Relaxed structures: PdSn3 with Ag on 4 of 8 Pd sites and Zn on 12 of 24 Sn sites

The cell and atoms relaxed within their starting symmetry. The learned potential PET-MAD chose the sites of any additives.

The crystal (Ag4Pd4Sn12Zn12), relaxed in r2SCAN:
32
Lattice="8.8882 0.1032 -0.0151 0.0636 8.8155 0.0129 -2.2542 -2.2103 8.617" pbc="T T T"
Zn 0.208 2.245 0.009
Zn 4.695 6.734 0.006
Zn 2.439 8.829 0.062
Ag 4.434 4.435 1.335
Ag 0.109 -0.042 1.424
Pd 4.531 0.091 1.393
Pd -0.016 4.358 1.465
Zn 2.355 -0.519 2.801
Sn 2.175 5.348 2.779
Sn 6.695 0.808 2.892
Sn 0.731 2.222 3.017
Sn 3.788 2.174 2.997
Sn -0.642 6.595 3.007
Sn 5.019 6.767 3.047
Sn 6.678 3.927 3.051
Sn 2.686 -0.044 5.512
Sn 2.864 4.509 5.549
Sn 6.137 0.088 5.683
Zn 4.432 2.248 5.721
Sn -0.178 2.964 5.722
Zn 6.051 4.421 5.793
Sn 0.082 5.955 5.767
Zn 4.6 6.645 5.774
Ag 2.169 2.245 7.182
Pd 6.585 2.271 7.193
Pd 2.316 6.633 7.16
Ag 6.753 6.629 7.28
Zn 4.388 -2.114 8.549
Zn 2.017 -0.037 8.505
Zn -0.127 2.102 8.581
Zn 4.474 2.256 8.606
Zn 6.459 4.382 8.595
